Relaxed point defects in Sc2TiO5 (Cmc21)

Each is one defect in a periodic cell, named by the atoms that it adds and removes. Nearby atoms may have rearranged, and its site needn't be the most stable one. Unless it was free, the lattice is the bulk crystal's, which may come from another functional.

Ca in place of one Sc atom (CaO50Sc19Ti10, charge +3), loosely relaxed in r2SCAN:
80
Lattice="0 -10.1408 0 0 0 10.2424 -9.6099 -5.0704 0" pbc="T T T"
O -7.806 -13.095 0.166
Ti -2.176 -6.327 1.138
Ti -3.733 -11.471 1.218
Ti -9.591 -6.532 1.156
Ti -5.835 -6.402 1.221
O -5.657 -11.964 1.323
Ti -7.402 -11.473 1.326
O -7.699 -6.969 1.327
O -3.921 -6.943 1.345
O -1.891 -1.906 1.302
O -0.058 -9.912 1.742
O -3.79 -9.745 1.83
O -2.143 -4.632 1.796
O -7.618 -9.736 1.854
O -5.796 -4.676 1.855
O -0.659 -6.998 2.132
O -7.577 -12.362 3.061
O -9.608 -7.47 3.061
O -5.758 -7.4 3.092
O -1.783 -7.364 3.065
O -3.82 -2.276 3.094
Sc -7.632 -8.214 3.172
Sc -3.89 -8.197 3.158
Sc -5.695 -3.109 3.211
Sc -1.972 -3.146 3.158
Ca -9.348 -13.681 3.427
O -3.788 -9.571 4.631
O -1.882 -4.528 4.631
O -7.693 -9.594 4.651
O -5.903 -4.503 4.654
O -3.777 -7.066 4.957
Sc -9.598 -6.845 5.029
O -5.737 -12.162 5.078
Sc -7.622 -11.5 5.1
Sc -3.832 -11.504 5.098
O -7.634 -7.119 5.062
Sc -5.726 -6.443 5.086
Sc -1.888 -6.424 5.129
O -1.95 -2.073 5.074
O -9.566 -12.207 5.208
O -0.044 -9.917 5.282
Ti -7.605 -8.789 6.376
Ti -3.827 -8.778 6.357
O -5.715 -8.244 6.441
Ti -5.776 -3.709 6.384
Ti -1.99 -3.712 6.367
O -7.678 -13.287 6.542
O -9.598 -8.31 6.472
O -1.916 -8.197 6.528
O -3.873 -3.2 6.479
Ti -9.587 -13.497 6.581
O -9.599 -5.321 6.713
O -7.597 -10.514 6.987
O -3.838 -10.493 6.967
O -5.711 -5.439 6.964
O -1.964 -5.442 6.967
O -7.664 -7.832 8.193
O -3.86 -7.81 8.232
O -1.938 -2.742 8.19
O -5.794 -12.887 8.282
O -9.603 -12.789 8.316
Sc -3.87 -12.09 8.302
Sc -9.6 -7.14 8.286
Sc -5.762 -7.008 8.301
Sc -2.004 -6.991 8.319
Sc -7.631 -12.014 8.378
O -9.584 -5.631 9.602
O -3.747 -10.674 9.747
O -1.975 -5.554 9.716
O -7.614 -10.672 9.813
O -5.846 -5.588 9.76
O -9.607 -8.149 10.104
Sc -7.653 -8.755 10.207
Sc -3.852 -8.753 10.192
Sc -0.059 -8.848 10.239
O -5.76 -8.097 10.175
O -1.921 -8.045 10.196
Sc -5.8 -3.667 10.233
Sc -1.97 -3.627 10.181
O -3.878 -3.031 10.168

Ca in place of one Sc atom (CaO50Sc19Ti10, atomic moments summing to 0.9 μB), loosely relaxed in r2SCAN:
80
Lattice="0 -10.1408 0 0 0 10.2424 -9.6099 -5.0704 0" pbc="T T T"
Sc -3.844 -8.746 0.001
Sc -5.764 -3.676 0.001
Ti -3.845 -11.493 1.241
Ti -9.606 -6.504 1.21
Ti -5.756 -6.423 1.241
O -9.608 -11.974 1.292
O -5.733 -12.017 1.333
Ti -7.696 -11.503 1.284
O -7.688 -6.977 1.341
O -3.872 -6.947 1.333
Ti -1.904 -6.433 1.284
O -1.918 -1.906 1.341
O -9.607 -14.949 1.755
O -7.696 -9.752 1.858
O -3.843 -9.76 1.868
O -5.762 -4.69 1.867
O -1.908 -4.682 1.858
O -7.597 -12.341 3.113
O -5.773 -7.374 3.119
O -2.012 -7.27 3.114
O -3.836 -2.303 3.119
O 0 -2.328 3.105
Ca 0 -8.259 3.216
Sc -7.668 -8.185 3.183
Sc -3.859 -8.151 3.191
Sc -5.75 -3.081 3.191
Sc -1.941 -3.115 3.183
O -7.691 -9.595 4.65
O -1.92 -4.524 4.65
O -3.81 -9.577 4.653
O -5.803 -4.507 4.653
O -0.002 -9.708 4.911
O -5.749 -12.156 5.099
Sc -7.668 -11.524 5.111
Sc -3.84 -11.514 5.114
O -7.676 -7.11 5.078
O -3.859 -7.086 5.101
Sc -1.941 -6.453 5.111
Sc -5.769 -6.443 5.114
O -1.933 -2.04 5.079
Sc 0.001 -1.531 5.103
O 0.001 -7.076 5.229
Ti -7.653 -8.796 6.378
Ti -3.844 -8.774 6.378
Ti -0.004 -8.617 6.445
Ti -5.774 -3.704 6.378
Ti -1.961 -3.725 6.378
O -7.669 -13.311 6.512
O -9.608 -8.27 6.474
O -5.762 -8.267 6.477
O -1.94 -8.241 6.513
O -3.847 -3.198 6.477
O -7.65 -10.516 6.992
O -3.842 -10.514 6.984
O -5.768 -5.443 6.984
O -1.959 -5.446 6.993
O 0 -0.327 7.064
O -5.752 -12.889 8.246
O -7.674 -7.846 8.224
O -3.854 -7.818 8.245
O -1.931 -2.775 8.224
O -9.607 -12.864 8.267
Sc -7.649 -12.087 8.349
Sc -3.841 -12.102 8.32
Sc -9.607 -7.128 8.321
Sc -5.766 -7.031 8.321
Sc -1.957 -7.017 8.349
O -9.607 -5.626 9.646
O -7.614 -10.687 9.777
O -3.814 -10.682 9.769
O -5.788 -5.612 9.769
O -1.99 -5.615 9.778
O -7.687 -13.193 10.213
Sc -7.665 -8.768 10.231
Sc 0 -8.775 10.229
O -9.608 -8.151 10.17
O -5.764 -8.121 10.185
O -1.92 -8.123 10.211
Sc -1.943 -3.696 10.231
O -3.843 -3.049 10.186

Ca in place of one Sc atom (CaO50Sc19Ti10, charge +2, atomic moments summing to 0.8 μB), loosely relaxed in r2SCAN:
80
Lattice="0 -10.1408 0 0 0 10.2424 -9.6099 -5.0704 0" pbc="T T T"
Sc -3.86 -8.755 0.012
Sc -5.748 -3.687 0.014
O -0.001 -6.872 1.202
Ti -9.605 -6.794 1.188
O -5.725 -12.015 1.332
Ti -7.626 -11.473 1.259
Ti -3.843 -11.485 1.262
O -3.885 -6.946 1.331
Ti -5.762 -6.415 1.26
Ti -1.979 -6.401 1.258
O -7.697 -6.991 1.36
O -1.909 -1.915 1.361
O -7.681 -9.74 1.823
O -1.928 -4.669 1.823
O -3.824 -9.754 1.884
O -5.788 -4.685 1.884
O -9.58 -15.119 2.31
O -7.568 -12.257 3.121
O -5.762 -7.376 3.127
O -2.043 -7.184 3.121
O 0 -2.514 3.072
O -3.85 -2.306 3.127
Sc -7.637 -8.24 3.202
Sc -3.858 -8.145 3.207
Ca -0.002 -7.905 3.161
Sc -1.972 -3.168 3.201
Sc -5.754 -3.077 3.208
O -9.561 -15.142 3.644
O -7.727 -9.618 4.688
O -3.789 -9.569 4.665
O -5.821 -4.501 4.667
O -1.89 -4.546 4.688
O -5.747 -12.16 5.141
Sc -3.836 -11.507 5.115
O -7.681 -7.112 5.057
O -3.862 -7.09 5.141
Sc -9.608 -6.653 5.093
Sc -5.774 -6.438 5.115
O -1.927 -2.038 5.056
Sc -7.648 -11.544 5.171
Sc -1.962 -6.471 5.172
O 0 -7.248 5.258
Ti -7.673 -8.789 6.398
Ti -3.875 -8.783 6.396
Ti -5.738 -3.713 6.396
Ti -1.94 -3.717 6.397
O -5.79 -8.276 6.496
O -3.82 -3.205 6.497
O 0.001 -3.148 6.499
O -7.68 -13.343 6.561
Ti -0.001 -8.593 6.638
O -1.928 -8.271 6.561
O 0.001 -0.29 6.737
O -7.694 -10.508 7.024
O -3.867 -10.514 6.988
O -5.744 -5.444 6.988
O -1.914 -5.436 7.023
O -7.723 -7.746 8.239
O -1.883 -2.673 8.239
O -5.729 -12.894 8.252
O -9.608 -12.824 8.314
Sc -3.832 -12.074 8.325
O -3.877 -7.822 8.251
Sc -5.775 -7.004 8.325
Sc -9.608 -6.915 8.293
Sc -7.575 -12.069 8.357
Sc -2.031 -6.997 8.357
O -7.503 -10.677 9.762
O -3.806 -10.68 9.788
O -5.801 -5.611 9.786
O -2.108 -5.605 9.762
O -9.607 -5.58 9.968
Sc -9.608 -13.718 10.198
O -7.68 -13.195 10.218
Sc -7.624 -8.77 10.186
O -9.609 -8.167 10.151
O -5.765 -8.106 10.189
O -1.927 -8.125 10.217
Sc -1.984 -3.698 10.188
O -3.844 -3.035 10.191

Ca in place of one Sc atom (CaO100Sc39Ti20, charge -1), relaxed in r2SCAN:
160
Lattice="-5.7659 5.0704 10.2424 -7.6879 0 -10.2424 -3.8439 -10.1408 10.2424" pbc="T T T"
O -7.686 0.3 -8.462
O -7.688 0.497 -5.473
O -9.611 -2.033 -5.146
Sc -7.688 -1.41 -5.066
Ti -9.616 -3.717 -3.856
Ti -7.688 1.344 -3.844
O -7.689 -3.22 -3.739
O -9.624 1.863 -3.734
O -9.622 -5.451 -3.249
O -7.685 -0.401 -3.179
O -3.833 -0.379 -3.249
O -9.611 -2.755 -1.996
O -5.763 -2.761 -1.993
O -11.536 2.309 -1.999
O -7.692 2.327 -1.967
Sc -9.606 -7.031 -1.904
Sc -11.528 -1.965 -1.918
Sc -7.685 -1.975 -1.899
Sc -3.848 -1.964 -1.917
O -9.544 -5.603 -0.475
O -11.519 -0.549 -0.463
O -3.847 -0.543 -0.462
O -7.685 -0.548 -0.441
Sc -11.531 -8.775 -0.019
O -9.61 -8.119 -0.03
Sc -9.608 -3.678 0.002
Sc -5.765 -3.68 0.008
O -11.532 -3.046 -0.036
O -7.685 -3.047 -0.018
O -3.85 -3.044 -0.038
Sc -11.53 1.386 -0.003
Sc -7.692 1.394 0.007
Sc -3.842 1.399 0.006
O -9.613 2.022 -0.033
O -5.771 2.019 -0.033
Ti -13.454 3.683 1.226
O -11.531 -6.862 1.263
O -7.657 -6.947 1.331
Ti -9.619 -6.41 1.272
Ti -11.528 -1.357 1.262
Ti -7.682 -1.352 1.27
Ti -3.834 -1.348 1.261
Ti -9.619 3.721 1.262
O -9.607 -1.862 1.373
O -5.758 -1.868 1.372
O -1.928 -1.895 1.354
O -11.529 3.174 1.355
O -7.698 3.197 1.368
O -9.619 -4.663 1.863
O -5.763 -4.69 1.873
O -11.532 0.376 1.875
O -7.684 0.382 1.887
O -3.824 0.386 1.878
O -9.504 -7.232 3.112
O -11.531 -2.312 3.127
O -7.686 -2.319 3.13
O -3.841 -2.313 3.126
O -13.454 2.737 3.129
O -9.617 2.763 3.129
O -5.775 2.769 3.129
Ca -11.531 -8.177 3.194
Sc -7.677 -8.142 3.205
Sc -13.45 -3.096 3.207
Sc -9.61 -3.098 3.206
Sc -5.762 -3.101 3.204
Sc -1.916 -3.102 3.206
Sc -11.539 1.969 3.208
Sc -7.696 1.979 3.207
Sc -3.852 2.001 3.202
O -3.826 0.555 4.649
O -7.707 -9.582 4.657
O -13.448 -4.515 4.666
O -9.623 -4.517 4.665
O -5.767 -4.52 4.659
O -1.926 -4.525 4.66
O -11.539 0.543 4.661
O -7.701 0.549 4.655
O -7.674 -7.093 5.117
Sc -13.451 -6.458 5.131
Sc -9.611 -6.459 5.132
Sc -5.76 -6.456 5.135
O -13.453 -2.013 5.091
O -9.605 -2.014 5.088
O -5.759 -2.016 5.083
Sc -11.529 -1.394 5.128
Sc -7.683 -1.388 5.121
Sc -3.837 -1.382 5.119
O -11.531 3.037 5.098
O -7.696 3.053 5.088
Sc -9.618 3.691 5.124
O -11.531 -7.058 5.242
Ti -7.691 -8.777 6.385
Ti -13.459 -3.715 6.387
Ti -9.605 -3.717 6.385
Ti -5.763 -3.711 6.382
Ti -11.531 1.353 6.384
Ti -7.695 1.357 6.377
Ti -3.838 1.357 6.375
O -9.595 -8.276 6.514
O -5.759 -8.263 6.494
O -15.375 -3.193 6.488
O -11.529 -3.2 6.491
O -7.683 -3.191 6.483
O -3.846 -3.197 6.487
O -9.613 1.873 6.485
O -5.777 1.866 6.477
O -13.484 -5.439 7.008
O -9.572 -5.439 7.008
O -5.751 -5.441 6.997
O -11.522 -0.383 6.994
O -7.687 -0.378 6.99
O -3.849 -0.383 6.988
O -3.842 -7.816 8.242
O -13.452 -2.748 8.247
O -9.605 -2.748 8.244
O -5.764 -2.742 8.24
O -7.701 2.31 8.238
O -7.683 -7.822 8.255
Sc -13.459 -7.04 8.33
Sc -9.612 -7.041 8.332
Sc -5.766 -7.029 8.341
Sc -11.529 -1.97 8.326
Sc -7.688 -1.965 8.322
Sc -5.772 3.082 8.309
O -5.769 4.5 9.726
O -13.459 -5.615 9.785
O -9.634 -5.614 9.778
O -5.828 -5.6 9.768
O -11.508 -0.543 9.773
O -7.699 -0.548 9.778
O -5.761 -8.115 10.215
Sc -13.452 -3.674 10.249
Sc -9.604 -3.68 10.245
Sc -5.768 -3.675 10.241
O -11.522 -3.052 10.198
O -7.686 -3.041 10.204
Sc -7.698 1.386 10.24
O -5.771 1.988 10.179
Ti -9.61 -6.423 11.496
Ti -5.755 -6.409 11.515
Ti -11.534 -1.355 11.493
Ti -7.69 -1.357 11.502
O -7.718 -6.944 11.575
O -9.607 -1.879 11.607
O -5.766 -1.86 11.609
O -13.468 -4.684 12.122
O -9.606 -4.686 12.115
O -5.759 -4.66 12.104
O -7.694 0.376 12.115
O -5.868 -7.23 13.354
Sc -9.605 -3.098 13.447
O -11.523 -2.301 13.371
O -7.684 -2.314 13.368
O -9.614 -4.519 14.898
O -9.607 -2.021 15.329
O -7.7 -7.094 15.356
Sc -9.615 -6.455 15.369
Sc -7.688 -1.391 15.371
Ti -9.613 -3.711 16.626
O -9.614 -5.448 17.228

Mg in place of one Sc atom (MgO50Sc19Ti10, charge +1), loosely relaxed in r2SCAN:
80
Lattice="0 -10.1408 0 0 0 10.2424 -9.6099 -5.0704 0" pbc="T T T"
Sc -3.851 -8.764 0.017
Sc -5.756 -3.693 0.017
Sc 0 -8.69 0.107
Ti -9.605 -6.622 1.225
Ti -7.667 -11.506 1.306
Ti -3.844 -11.506 1.271
Ti -5.755 -6.436 1.272
Ti -1.934 -6.435 1.307
O -9.608 -12.027 1.376
O -5.756 -12.029 1.363
O -7.68 -6.995 1.363
O -3.85 -6.959 1.363
O -1.926 -1.924 1.362
O -7.673 -9.763 1.859
O -3.835 -9.775 1.887
O -5.771 -4.705 1.887
O -1.933 -4.692 1.859
O 0 -9.906 2.099
O -7.681 -12.389 3.136
O -9.609 -7.506 3.061
O -5.743 -7.4 3.132
O -1.927 -7.317 3.137
O -3.864 -2.329 3.132
Mg -9.608 -12.997 3.188
Sc -7.644 -8.22 3.2
Sc -3.813 -8.172 3.215
Sc -5.794 -3.101 3.215
Sc -1.964 -3.149 3.2
O -9.608 -14.916 3.59
O -7.731 -9.622 4.672
O -3.821 -9.583 4.68
O -1.879 -4.55 4.672
O -5.787 -4.512 4.68
Sc -9.608 -6.446 4.935
O -7.698 -7.089 5.041
O -1.909 -2.018 5.041
O -9.608 -12.4 5.137
O -5.769 -12.156 5.116
Sc -7.689 -11.566 5.138
Sc -3.837 -11.525 5.119
O -3.838 -7.086 5.116
Sc -5.769 -6.454 5.119
Sc -1.918 -6.495 5.138
Ti -7.718 -8.779 6.371
Ti -3.877 -8.779 6.399
Ti -5.737 -3.709 6.399
Ti -1.895 -3.708 6.371
O -5.791 -8.268 6.487
O -9.609 -8.186 6.456
O -3.817 -3.197 6.487
O -7.677 -13.32 6.557
Ti -0.002 -8.591 6.622
O -1.932 -8.248 6.559
O -9.609 -5.334 6.714
O -7.74 -10.507 7.007
O -3.855 -10.512 7
O -5.755 -5.442 7
O -1.87 -5.435 7.007
O -7.725 -7.765 8.238
O -1.882 -2.694 8.236
O -9.608 -12.869 8.327
O -5.737 -12.881 8.259
Sc -3.824 -12.094 8.33
O -3.87 -7.81 8.26
Sc -5.783 -7.023 8.33
Sc -9.608 -6.93 8.272
Sc -7.608 -12.067 8.369
Sc -2 -6.996 8.369
O -7.654 -10.686 9.798
O -3.828 -10.695 9.795
O -5.774 -5.625 9.795
O -1.947 -5.616 9.799
O -9.607 -5.569 9.879
O -7.685 -13.193 10.224
Sc -7.665 -8.762 10.22
O -9.608 -8.098 10.175
O -5.766 -8.132 10.193
O -1.923 -8.122 10.223
Sc -1.943 -3.691 10.22
O -3.842 -3.061 10.192

Mg in place of one Sc atom (MgO50Sc19Ti10, charge +3, atomic moments summing to 1.7 μB), loosely relaxed in r2SCAN:
80
Lattice="0 -10.1408 0 0 0 10.2424 -9.6099 -5.0704 0" pbc="T T T"
Ti -9.574 -6.809 1.156
Ti -1.939 -6.439 1.243
O -9.586 -12.095 1.311
Ti -7.607 -11.513 1.263
Ti -3.83 -11.512 1.259
O -7.668 -6.992 1.35
Ti -5.727 -6.437 1.259
O -5.735 -12.025 1.352
O -3.819 -6.954 1.355
O -1.886 -1.924 1.352
O -7.679 -9.776 1.841
O -1.872 -4.709 1.842
O -3.809 -9.778 1.869
O -5.769 -4.709 1.869
O -7.649 -12.394 3.119
O -9.581 -7.408 3.08
O -5.733 -7.404 3.114
O -1.902 -7.322 3.122
O -3.827 -2.338 3.111
Mg -9.567 -12.684 3.18
Sc -7.618 -8.226 3.193
Sc -3.821 -8.167 3.198
Sc -1.94 -3.155 3.194
Sc -5.755 -3.109 3.2
O -1.436 -9.834 3.34
O -0.221 -9.725 3.675
O -7.749 -9.616 4.668
O -3.787 -9.589 4.654
O -5.776 -4.516 4.66
O -1.811 -4.544 4.671
O -7.657 -7.097 5.039
O -1.892 -2.023 5.037
O -9.583 -12.374 5.119
O -5.738 -12.167 5.101
Sc -7.634 -11.556 5.137
Sc -3.823 -11.53 5.101
O -3.819 -7.097 5.097
Sc -9.571 -6.602 5.105
Sc -5.736 -6.451 5.107
Sc -1.922 -6.484 5.149
Ti -7.656 -8.789 6.373
Ti -3.853 -8.792 6.39
Ti -5.707 -3.728 6.383
Ti -1.906 -3.717 6.376
O -7.659 -13.333 6.53
O -5.769 -8.282 6.474
O -1.895 -8.262 6.527
O -9.583 -8.174 6.484
O -3.784 -3.209 6.472
Ti -9.579 -13.653 6.592
O -9.58 -5.341 6.766
O -7.671 -10.508 6.995
O -3.836 -10.521 6.979
O -5.724 -5.453 6.986
O -1.89 -5.438 6.999
O -5.698 -12.9 8.229
O -7.706 -7.762 8.245
O -3.856 -7.835 8.226
O -1.845 -2.69 8.245
O -9.582 -12.802 8.263
Sc -7.538 -12.063 8.328
Sc -3.801 -12.09 8.316
Sc -5.755 -7.021 8.318
Sc -2.015 -6.999 8.325
Sc -9.578 -6.919 8.275
O -7.596 -10.702 9.771
O -3.807 -10.705 9.783
O -5.736 -5.635 9.784
O -1.957 -5.628 9.766
O -9.582 -5.545 10.048
Sc -9.579 -13.68 10.149
O -7.647 -13.2 10.177
Sc -7.592 -8.794 10.193
Sc -3.831 -8.778 10.238
O -9.584 -8.161 10.167
O -5.733 -8.13 10.191
O -1.908 -8.127 10.173
Sc -5.728 -3.708 10.236
Sc -1.965 -3.717 10.193
O -3.822 -3.059 10.194

Mg in place of one Sc atom (MgO50Sc19Ti10, atomic moments summing to 0.9 μB), loosely relaxed in r2SCAN:
80
Lattice="0 -10.1408 0 0 0 10.2424 -9.6099 -5.0704 0" pbc="T T T"
Sc -3.803 -8.757 0.001
Sc -5.802 -3.685 0.001
Ti -7.697 -11.524 1.235
Ti -9.604 -6.545 1.237
Ti -1.901 -6.454 1.235
Ti -3.849 -11.51 1.255
Ti -5.748 -6.438 1.254
O -9.607 -12.014 1.374
O -5.763 -12.027 1.359
O -7.677 -6.981 1.36
O -3.84 -6.957 1.36
O -1.926 -1.912 1.359
O -9.607 -14.892 1.903
O -7.689 -9.77 1.856
O -3.832 -9.777 1.872
O -5.771 -4.706 1.872
O -1.913 -4.701 1.857
O -7.68 -12.451 3.124
O -9.608 -7.381 3.112
O -5.764 -7.402 3.123
O -1.926 -7.383 3.125
O -3.842 -2.332 3.122
Sc -9.608 -13.192 3.201
Sc -7.675 -8.197 3.201
Sc -3.842 -8.181 3.201
Sc -5.765 -3.109 3.202
Sc -1.93 -3.126 3.2
O -9.605 -14.672 4.587
O -7.715 -9.594 4.668
O -3.851 -9.598 4.658
O -5.759 -4.527 4.658
O -1.898 -4.524 4.667
O -9.607 -12.168 5.089
O -5.757 -12.161 5.08
Sc -7.675 -11.53 5.126
Sc -3.835 -11.535 5.12
O -7.69 -7.095 5.079
O -3.847 -7.093 5.081
Sc -9.606 -6.454 5.12
Sc -5.769 -6.464 5.12
Sc -1.929 -6.46 5.125
O -1.914 -2.025 5.079
Ti -7.692 -8.781 6.392
Ti -3.846 -8.789 6.38
Ti 0 -8.744 6.39
Ti -5.764 -3.717 6.38
Ti -1.918 -3.711 6.392
O -7.678 -13.338 6.466
O -5.771 -8.271 6.487
O -1.925 -8.27 6.465
O -9.608 -8.232 6.519
O -3.834 -3.2 6.486
O -7.684 -10.514 6.997
O -3.843 -10.521 6.991
O -5.761 -5.45 6.99
O -1.919 -5.444 6.997
O 0.001 -0.351 6.985
O -9.606 -12.895 8.167
O -5.769 -12.899 8.238
O -3.834 -7.83 8.237
Sc -7.691 -12.124 8.333
Sc -3.848 -12.112 8.325
O -7.693 -7.792 8.25
Sc -1.912 -7.055 8.334
Sc -9.606 -6.978 8.337
Sc -5.754 -7.042 8.325
O -1.909 -2.722 8.251
O -7.69 -10.685 9.764
O -3.827 -10.698 9.781
O -5.773 -5.627 9.781
O -1.913 -5.616 9.764
O -9.607 -5.527 9.893
Mg -9.606 -13.728 10.188
O -7.713 -13.178 10.208
Sc -7.663 -8.761 10.238
O -9.607 -8.098 10.192
O -5.746 -8.134 10.193
O -1.891 -8.11 10.206
Sc -1.942 -3.691 10.238
O -3.858 -3.065 10.194

Mg in place of one Sc atom (MgO50Sc19Ti10, charge +2, atomic moments summing to 0.8 μB), loosely relaxed in r2SCAN:
80
Lattice="0 -10.1408 0 0 0 10.2424 -9.6099 -5.0704 0" pbc="T T T"
Sc -9.609 -13.722 0.026
Sc -3.852 -8.768 0.017
Sc -5.755 -3.699 0.017
Ti -9.605 -6.739 1.187
O -9.609 -12.028 1.348
Ti -7.655 -11.502 1.291
Ti -3.855 -11.501 1.274
Ti -5.746 -6.43 1.274
Ti -1.947 -6.43 1.292
O -5.759 -12.024 1.368
O -7.69 -6.984 1.363
O -3.847 -6.954 1.368
O -1.916 -1.913 1.362
O -7.684 -9.762 1.854
O -3.824 -9.773 1.89
O -5.783 -4.703 1.891
O -1.923 -4.69 1.855
O -0.004 -9.892 2.209
O -7.687 -12.389 3.132
O -5.746 -7.405 3.126
O -1.919 -7.317 3.133
O 0.001 -2.413 3.077
O -3.862 -2.332 3.126
Mg -9.608 -12.831 3.18
Sc -7.641 -8.223 3.203
Sc -3.815 -8.169 3.216
Sc -1.967 -3.151 3.203
Sc -5.792 -3.099 3.216
O -9.608 -14.849 3.547
O -7.747 -9.62 4.675
O -3.801 -9.583 4.674
O -5.805 -4.512 4.674
O -1.863 -4.548 4.674
O -7.686 -7.091 5.043
Sc -9.607 -6.558 5.032
O -1.92 -2.02 5.044
O -5.77 -12.157 5.117
Sc -7.68 -11.564 5.145
Sc -3.845 -11.521 5.115
O 0 -7.335 5.127
O -3.838 -7.088 5.115
Sc -5.762 -6.45 5.115
Sc -1.929 -6.491 5.144
Ti -7.694 -8.789 6.378
Ti -3.873 -8.785 6.396
Ti -5.739 -3.716 6.397
Ti -1.918 -3.717 6.378
O -5.793 -8.275 6.485
O -9.608 -8.169 6.463
O -3.815 -3.204 6.486
O -7.683 -13.327 6.553
Ti -0.002 -8.583 6.621
O -1.925 -8.254 6.554
O 0 -0.266 6.722
O -7.731 -10.51 7.01
O -3.859 -10.516 6.996
O -5.752 -5.446 6.997
O -1.878 -5.438 7.01
O -7.729 -7.764 8.244
O -1.877 -2.692 8.243
O -5.734 -12.891 8.254
Sc -3.828 -12.089 8.33
O -3.873 -7.82 8.254
O 0.001 -7.776 8.317
Sc -5.779 -7.019 8.329
Sc -9.607 -6.918 8.278
Sc -7.596 -12.071 8.358
Sc -2.012 -6.998 8.358
O -7.622 -10.695 9.788
O -3.837 -10.697 9.795
O -5.763 -5.627 9.795
O -1.98 -5.623 9.789
O -9.607 -5.571 9.94
O -7.681 -13.198 10.218
Sc -7.639 -8.782 10.208
O -9.608 -8.14 10.176
O -5.764 -8.123 10.203
O -1.926 -8.126 10.218
Sc -1.968 -3.71 10.209
O -3.844 -3.053 10.202

Mg in place of one Sc atom (MgO100Sc39Ti20, charge -1), relaxed in r2SCAN:
160
Lattice="-5.7659 5.0704 10.2424 -7.6879 0 -10.2424 -3.8439 -10.1408 10.2424" pbc="T T T"
O -7.685 0.383 -8.357
O -7.69 0.573 -5.589
O -9.611 -2.015 -5.16
Sc -7.687 -1.355 -5.131
Ti -9.606 -3.71 -3.866
Ti -7.689 1.366 -3.908
O -7.687 -3.195 -3.76
O -9.622 1.874 -3.755
O -7.686 -0.38 -3.255
O -3.838 -0.378 -3.251
O -9.607 -5.443 -3.248
O -9.611 -2.749 -2.004
O -5.766 -2.749 -2.002
O -11.533 2.323 -1.996
O -7.686 2.33 -1.988
Sc -9.612 -7.033 -1.903
Sc -11.533 -1.967 -1.917
Sc -7.69 -1.958 -1.928
Sc -3.843 -1.966 -1.919
O -9.606 -5.619 -0.456
O -11.534 -0.542 -0.466
O -7.687 -0.543 -0.465
O -3.847 -0.544 -0.465
Sc -11.53 -8.741 0.044
O -9.605 -8.12 -0.03
Sc -9.605 -3.69 0
Sc -5.765 -3.678 -0.001
O -11.53 -3.047 -0.037
O -7.685 -3.045 -0.038
O -3.843 -3.048 -0.039
Sc -11.536 1.399 0.002
Sc -7.687 1.398 -0.007
Sc -3.843 1.397 0.004
O -9.611 2.021 -0.037
O -5.765 2.022 -0.037
Ti -9.635 -6.438 1.297
Ti -11.531 -1.352 1.255
Ti -7.688 -1.352 1.255
Ti -3.842 -1.353 1.258
Ti -9.605 3.715 1.255
Ti -13.452 3.756 1.278
O -11.53 -6.927 1.357
O -7.679 -6.947 1.363
O -9.61 -1.868 1.361
O -5.769 -1.875 1.363
O -1.929 -1.871 1.367
O -11.524 3.201 1.367
O -7.683 3.195 1.364
O -9.609 -4.681 1.876
O -5.767 -4.689 1.871
O -11.531 0.381 1.872
O -7.686 0.38 1.872
O -3.848 0.376 1.871
O -9.615 -7.386 3.113
O -11.533 -2.311 3.122
O -7.686 -2.314 3.123
O -3.845 -2.315 3.125
O -13.453 2.752 3.125
O -9.606 2.754 3.124
O -5.762 2.76 3.124
Mg -11.53 -8.192 3.207
Sc -7.71 -8.166 3.201
Sc -13.457 -3.099 3.204
Sc -9.611 -3.099 3.202
Sc -5.764 -3.101 3.204
Sc -1.919 -3.096 3.205
Sc -11.533 1.975 3.203
Sc -7.681 1.973 3.202
Sc -3.82 1.976 3.202
O -7.682 -9.593 4.659
O -13.456 -4.517 4.657
O -9.615 -4.519 4.655
O -5.769 -4.524 4.657
O -1.926 -4.521 4.656
O -11.535 0.549 4.656
O -7.689 0.549 4.658
O -3.854 0.548 4.66
O -11.53 -7.079 5.134
O -7.689 -7.092 5.085
Sc -13.428 -6.473 5.09
Sc -9.632 -6.475 5.09
Sc -5.771 -6.464 5.125
O -13.455 -2.016 5.086
O -9.611 -2.017 5.085
O -5.768 -2.02 5.083
Sc -11.533 -1.389 5.125
Sc -7.69 -1.388 5.124
Sc -3.847 -1.386 5.124
O -11.529 3.054 5.083
O -7.683 3.05 5.084
Sc -9.605 3.684 5.122
Ti -7.691 -8.779 6.379
Ti -13.459 -3.721 6.38
Ti -9.61 -3.724 6.377
Ti -5.765 -3.715 6.379
Ti -11.535 1.361 6.376
Ti -7.684 1.36 6.38
Ti -3.84 1.362 6.378
O -9.595 -8.266 6.488
O -5.763 -8.259 6.489
O -15.379 -3.191 6.487
O -11.532 -3.197 6.486
O -7.685 -3.195 6.485
O -3.843 -3.195 6.484
O -9.609 1.875 6.484
O -5.768 1.88 6.486
O -13.462 -5.447 6.99
O -9.598 -5.448 6.99
O -5.764 -5.445 6.995
O -11.531 -0.375 6.993
O -7.684 -0.376 6.993
O -3.845 -0.378 6.993
O -7.684 -7.821 8.248
O -13.453 -2.75 8.247
O -9.608 -2.752 8.245
O -5.766 -2.753 8.241
O -7.688 2.322 8.243
O -3.842 -7.821 8.25
Sc -13.447 -7.038 8.318
Sc -9.611 -7.04 8.318
Sc -5.762 -7.035 8.34
Sc -11.531 -1.968 8.325
Sc -7.686 -1.968 8.326
Sc -5.764 3.11 8.333
O -13.449 -5.614 9.777
O -9.607 -5.614 9.778
O -5.765 -5.619 9.787
O -11.53 -0.545 9.778
O -7.688 -0.544 9.778
O -5.766 4.536 9.779
O -5.767 -8.121 10.213
Sc -13.452 -3.677 10.248
Sc -9.608 -3.68 10.245
Sc -5.764 -3.691 10.247
O -11.528 -3.047 10.204
O -7.686 -3.047 10.205
Sc -7.683 1.396 10.246
O -5.767 2.02 10.199
Ti -9.597 -6.429 11.5
Ti -5.734 -6.44 11.54
Ti -11.539 -1.357 11.503
Ti -7.688 -1.353 11.5
O -7.692 -6.949 11.605
O -9.609 -1.873 11.606
O -5.766 -1.868 11.605
O -13.445 -4.695 12.113
O -9.605 -4.69 12.114
O -5.762 -4.682 12.12
O -7.687 0.38 12.116
O -5.758 -7.386 13.356
Sc -9.617 -3.099 13.447
O -11.533 -2.31 13.366
O -7.692 -2.313 13.365
O -9.612 -4.519 14.903
O -7.683 -7.091 15.328
O -9.61 -2.017 15.328
Sc -9.602 -6.459 15.364
Sc -7.689 -1.388 15.37
Ti -9.613 -3.71 16.63
O -9.608 -5.446 17.235
